Relaxed structures from a DFT study of CFC(O)O adsorbed on Rh(211)

They can include metastable forms and reference structures, such as a clean host or a free molecule. Learned potentials proposed many of the starting structures, and made any amorphous part.

A slab (C2FO2Rh72), relaxed in rev-vdW-DF2 with the first 36 atoms held:
77
Lattice="10.4379 0 0 -2.0876 10.227 0 0 0 25" pbc="T T F"
Rh 9.394 0.852 6
Rh 7.307 2.557 6
Rh 5.219 4.261 6
Rh 3.131 5.966 6
Rh 1.044 7.67 6
Rh -1.044 9.375 6
Rh 3.479 0 6.778
Rh 1.392 1.704 6.778
Rh -0.696 3.409 6.778
Rh 7.654 5.114 6.778
Rh 5.567 6.818 6.778
Rh 3.479 8.523 6.778
Rh 5.915 0.852 7.556
Rh 3.827 2.557 7.556
Rh 1.74 4.261 7.556
Rh -0.348 5.966 7.556
Rh 8.002 7.67 7.556
Rh 5.915 9.375 7.556
Rh 0 0 8.334
Rh 8.35 1.704 8.334
Rh 6.263 3.409 8.334
Rh 4.175 5.114 8.334
Rh 2.088 6.818 8.334
Rh 0 8.523 8.334
Rh 2.436 0.852 9.112
Rh 0.348 2.557 9.112
Rh 8.698 4.261 9.112
Rh 6.611 5.966 9.112
Rh 4.523 7.67 9.112
Rh 2.436 9.375 9.112
Rh 6.959 0 9.89
Rh 4.871 1.704 9.89
Rh 2.783 3.409 9.89
Rh 0.696 5.114 9.89
Rh -1.392 6.818 9.89
Rh 6.959 8.523 9.89
Rh 9.374 0.843 10.647
Rh 5.208 4.252 10.647
Rh -1.053 9.36 10.637
Rh 7.296 2.543 10.651
Rh 3.121 5.952 10.654
Rh 1.036 7.649 10.651
Rh 1.362 1.686 11.408
Rh 9.717 3.365 11.434
Rh 7.637 5.091 11.396
Rh 5.549 6.795 11.395
Rh 3.46 8.496 11.408
Rh 1.375 10.206 11.392
Rh 5.91 0.849 12.172
Rh 3.827 2.561 12.169
Rh 1.725 4.243 12.192
Rh -0.351 5.958 12.175
Rh 7.999 7.677 12.19
Rh 5.917 9.364 12.172
Rh 6.26 3.42 13.013
Rh 4.181 5.109 13.032
Rh 2.094 6.817 13.03
Rh -0.006 8.518 13.019
Rh -2.074 10.212 12.954
Rh 8.354 1.725 13.163
Rh 2.455 0.835 13.685
Rh 8.687 4.294 13.702
Rh 6.61 5.984 13.698
Rh 4.528 7.646 13.706
Rh 2.394 9.354 13.701
Rh 0.374 2.546 13.79
Rh 4.831 1.668 14.408
Rh 2.79 3.385 14.418
Rh 0.682 5.111 14.42
Rh 9.035 6.785 14.418
Rh 4.817 10.182 14.412
Rh 6.956 8.5 14.476
C 8.218 1.291 15.137
C 9.57 0.819 15.649
O 0.059 1.687 15.751
F 7.725 2.254 15.996
O 7.637 9.81 15.951

A slab (C2FO2Rh72), relaxed in rev-vdW-DF2 with the first 36 atoms held:
77
Lattice="10.4379 0 0 -2.0876 10.227 0 0 0 25" pbc="T T F"
Rh 9.394 0.852 6
Rh 7.307 2.557 6
Rh 5.219 4.261 6
Rh 3.131 5.966 6
Rh 1.044 7.67 6
Rh -1.044 9.375 6
Rh 3.479 0 6.778
Rh 1.392 1.704 6.778
Rh -0.696 3.409 6.778
Rh 7.654 5.114 6.778
Rh 5.567 6.818 6.778
Rh 3.479 8.523 6.778
Rh 5.915 0.852 7.556
Rh 3.827 2.557 7.556
Rh 1.74 4.261 7.556
Rh -0.348 5.966 7.556
Rh 8.002 7.67 7.556
Rh 5.915 9.375 7.556
Rh 0 0 8.334
Rh 8.35 1.704 8.334
Rh 6.263 3.409 8.334
Rh 4.175 5.114 8.334
Rh 2.088 6.818 8.334
Rh 0 8.523 8.334
Rh 2.436 0.852 9.112
Rh 0.348 2.557 9.112
Rh 8.698 4.261 9.112
Rh 6.611 5.966 9.112
Rh 4.523 7.67 9.112
Rh 2.436 9.375 9.112
Rh 6.959 0 9.89
Rh 4.871 1.704 9.89
Rh 2.783 3.409 9.89
Rh 0.696 5.114 9.89
Rh -1.392 6.818 9.89
Rh 6.959 8.523 9.89
Rh 5.207 4.253 10.645
Rh 3.132 5.964 10.639
Rh 1.034 7.653 10.648
Rh 9.383 0.833 10.667
Rh 7.304 2.535 10.672
Rh -1.061 9.358 10.662
Rh 1.365 1.684 11.396
Rh 9.732 3.382 11.408
Rh 7.637 5.091 11.397
Rh 5.553 6.797 11.394
Rh 3.463 8.496 11.392
Rh 1.366 10.204 11.39
Rh 5.909 0.842 12.17
Rh 3.824 2.56 12.162
Rh 1.742 4.265 12.165
Rh -0.35 5.968 12.173
Rh 7.982 7.693 12.207
Rh 5.914 9.367 12.188
Rh 8.344 1.748 13.044
Rh 6.256 3.414 13.021
Rh 4.171 5.107 13.026
Rh 2.084 6.808 13.028
Rh -0.007 8.509 13.016
Rh 0.019 0.004 13.18
Rh 2.5 0.833 13.676
Rh 8.691 4.278 13.697
Rh 6.595 5.943 13.692
Rh 4.504 7.628 13.685
Rh 2.414 9.355 13.674
Rh 0.383 2.564 13.805
Rh 4.842 1.68 14.401
Rh 2.798 3.399 14.409
Rh 0.667 5.084 14.414
Rh 9.022 6.765 14.415
Rh 4.713 10.104 14.441
Rh 6.891 8.391 14.508
C 0.175 1.006 15.022
O 8.252 1.208 15.225
C 9.323 0.508 15.538
F 1.2 0.632 15.892
O 7.162 9.642 16.194

A slab (C2FO2Rh72), relaxed in rev-vdW-DF2 with the first 36 atoms held:
77
Lattice="10.4379 0 0 -2.0876 10.227 0 0 0 25" pbc="T T F"
Rh 9.394 0.852 6
Rh 7.307 2.557 6
Rh 5.219 4.261 6
Rh 3.131 5.966 6
Rh 1.044 7.67 6
Rh -1.044 9.375 6
Rh 3.479 0 6.778
Rh 1.392 1.704 6.778
Rh -0.696 3.409 6.778
Rh 7.654 5.114 6.778
Rh 5.567 6.818 6.778
Rh 3.479 8.523 6.778
Rh 5.915 0.852 7.556
Rh 3.827 2.557 7.556
Rh 1.74 4.261 7.556
Rh -0.348 5.966 7.556
Rh 8.002 7.67 7.556
Rh 5.915 9.375 7.556
Rh 0 0 8.334
Rh 8.35 1.704 8.334
Rh 6.263 3.409 8.334
Rh 4.175 5.114 8.334
Rh 2.088 6.818 8.334
Rh 0 8.523 8.334
Rh 2.436 0.852 9.112
Rh 0.348 2.557 9.112
Rh 8.698 4.261 9.112
Rh 6.611 5.966 9.112
Rh 4.523 7.67 9.112
Rh 2.436 9.375 9.112
Rh 6.959 0 9.89
Rh 4.871 1.704 9.89
Rh 2.783 3.409 9.89
Rh 0.696 5.114 9.89
Rh -1.392 6.818 9.89
Rh 6.959 8.523 9.89
Rh 9.387 0.84 10.647
Rh 5.214 4.24 10.647
Rh 3.119 5.954 10.637
Rh 7.295 2.544 10.652
Rh 1.024 7.658 10.651
Rh -1.055 9.362 10.654
Rh 1.373 1.683 11.395
Rh 9.723 3.388 11.396
Rh 7.617 5.08 11.434
Rh 5.555 6.787 11.408
Rh 3.461 8.502 11.392
Rh 1.369 10.203 11.408
Rh 5.912 0.847 12.172
Rh 3.816 2.557 12.171
Rh 1.747 4.259 12.19
Rh -0.355 5.961 12.176
Rh 7.987 7.653 12.192
Rh 5.919 9.376 12.169
Rh 10.432 0.005 13.033
Rh 8.361 1.705 13.014
Rh 4.158 5.125 12.954
Rh 2.084 6.812 13.019
Rh -0.002 8.529 13.03
Rh 6.281 3.418 13.164
Rh 2.411 0.853 13.706
Rh 0.365 2.56 13.698
Rh 8.733 4.257 13.702
Rh 4.503 7.686 13.685
Rh 2.423 9.331 13.701
Rh 6.595 5.99 13.789
Rh 4.838 1.644 14.411
Rh 0.665 5.096 14.417
Rh 9.046 6.804 14.42
Rh 6.934 8.525 14.418
Rh 4.843 10.181 14.408
Rh 2.761 3.402 14.476
C 5.882 3.2 15.137
C 5.149 4.431 15.649
O 5.815 5.513 15.751
F 6.925 2.91 15.996
O 3.906 4.335 15.95

A slab (C2FO2Rh72), relaxed in rev-vdW-DF2 with the first 36 atoms held:
77
Lattice="10.4379 0 0 -2.0876 10.227 0 0 0 25" pbc="T T F"
Rh 9.394 0.852 6
Rh 7.307 2.557 6
Rh 5.219 4.261 6
Rh 3.131 5.966 6
Rh 1.044 7.67 6
Rh -1.044 9.375 6
Rh 3.479 0 6.778
Rh 1.392 1.704 6.778
Rh -0.696 3.409 6.778
Rh 7.654 5.114 6.778
Rh 5.567 6.818 6.778
Rh 3.479 8.523 6.778
Rh 5.915 0.852 7.556
Rh 3.827 2.557 7.556
Rh 1.74 4.261 7.556
Rh -0.348 5.966 7.556
Rh 8.002 7.67 7.556
Rh 5.915 9.375 7.556
Rh 0 0 8.334
Rh 8.35 1.704 8.334
Rh 6.263 3.409 8.334
Rh 4.175 5.114 8.334
Rh 2.088 6.818 8.334
Rh 0 8.523 8.334
Rh 2.436 0.852 9.112
Rh 0.348 2.557 9.112
Rh 8.698 4.261 9.112
Rh 6.611 5.966 9.112
Rh 4.523 7.67 9.112
Rh 2.436 9.375 9.112
Rh 6.959 0 9.89
Rh 4.871 1.704 9.89
Rh 2.783 3.409 9.89
Rh 0.696 5.114 9.89
Rh -1.392 6.818 9.89
Rh 6.959 8.523 9.89
Rh 9.383 0.839 10.647
Rh 5.21 4.245 10.647
Rh 7.292 2.539 10.653
Rh 3.111 5.957 10.67
Rh 1.026 7.65 10.67
Rh -1.054 9.358 10.652
Rh 1.372 1.679 11.395
Rh 9.722 3.385 11.393
Rh 7.633 5.088 11.405
Rh 5.551 6.795 11.393
Rh 3.458 8.498 11.398
Rh 1.359 10.186 11.41
Rh 5.916 0.855 12.172
Rh 3.825 2.55 12.173
Rh 1.745 4.254 12.175
Rh -0.355 5.956 12.168
Rh 8 7.667 12.175
Rh 5.92 9.379 12.173
Rh 8.361 1.697 13.023
Rh 6.257 3.412 13.023
Rh 4.172 5.11 13.013
Rh -2.084 10.222 13.007
Rh 2.124 6.855 13.074
Rh 0.015 8.546 13.194
Rh 2.428 0.88 13.701
Rh 0.342 2.561 13.693
Rh 8.685 4.233 13.699
Rh 6.58 5.946 13.701
Rh 4.559 7.673 13.695
Rh 2.476 9.423 13.702
Rh 4.853 1.692 14.418
Rh 2.764 3.363 14.415
Rh 0.611 5.005 14.437
Rh 9.001 6.761 14.418
Rh 6.924 8.489 14.416
Rh 4.865 10.206 14.415
O 1.76 6.57 15.191
C -0.123 8.108 15.178
C 1.138 7.598 15.849
F -0.695 9.061 15.986
O 1.582 8.043 16.881

A slab (C2FO2Rh72), relaxed in rev-vdW-DF2 with the first 36 atoms held:
77
Lattice="10.4379 0 0 -2.0876 10.227 0 0 0 25" pbc="T T F"
Rh 9.394 0.852 6
Rh 7.307 2.557 6
Rh 5.219 4.261 6
Rh 3.131 5.966 6
Rh 1.044 7.67 6
Rh -1.044 9.375 6
Rh 3.479 0 6.778
Rh 1.392 1.704 6.778
Rh -0.696 3.409 6.778
Rh 7.654 5.114 6.778
Rh 5.567 6.818 6.778
Rh 3.479 8.523 6.778
Rh 5.915 0.852 7.556
Rh 3.827 2.557 7.556
Rh 1.74 4.261 7.556
Rh -0.348 5.966 7.556
Rh 8.002 7.67 7.556
Rh 5.915 9.375 7.556
Rh 0 0 8.334
Rh 8.35 1.704 8.334
Rh 6.263 3.409 8.334
Rh 4.175 5.114 8.334
Rh 2.088 6.818 8.334
Rh 0 8.523 8.334
Rh 2.436 0.852 9.112
Rh 0.348 2.557 9.112
Rh 8.698 4.261 9.112
Rh 6.611 5.966 9.112
Rh 4.523 7.67 9.112
Rh 2.436 9.375 9.112
Rh 6.959 0 9.89
Rh 4.871 1.704 9.89
Rh 2.783 3.409 9.89
Rh 0.696 5.114 9.89
Rh -1.392 6.818 9.89
Rh 6.959 8.523 9.89
Rh 9.384 0.838 10.648
Rh 7.293 2.548 10.642
Rh 3.135 5.963 10.64
Rh 1.038 7.656 10.642
Rh 5.207 4.255 10.651
Rh -1.056 9.36 10.652
Rh 1.371 1.677 11.412
Rh 9.736 3.383 11.406
Rh 7.639 5.089 11.397
Rh 5.552 6.795 11.395
Rh 3.466 8.497 11.396
Rh 1.364 10.209 11.411
Rh 5.914 0.846 12.169
Rh 3.808 2.54 12.188
Rh 1.739 4.253 12.171
Rh -0.351 5.966 12.18
Rh 7.996 7.677 12.187
Rh 5.915 9.362 12.192
Rh 8.302 1.736 12.958
Rh 6.252 3.419 13.032
Rh 4.165 5.112 13.033
Rh 2.083 6.804 13.026
Rh 0.014 8.509 12.989
Rh 10.384 0.017 13.103
Rh 8.688 4.263 13.693
Rh 6.6 5.945 13.694
Rh 4.529 7.651 13.7
Rh 2.45 9.347 13.681
Rh 2.478 0.825 13.763
Rh 0.348 2.542 13.82
Rh 4.882 1.679 14.41
Rh 2.78 3.397 14.421
Rh 0.666 5.069 14.413
Rh 9.039 6.769 14.425
Rh 4.808 10.172 14.427
Rh 6.918 8.435 14.495
C 10.225 1.022 14.955
O 1.863 0.008 15.618
C -1.501 10.137 15.564
F 9.027 1.163 15.668
O 8.298 9.088 15.98
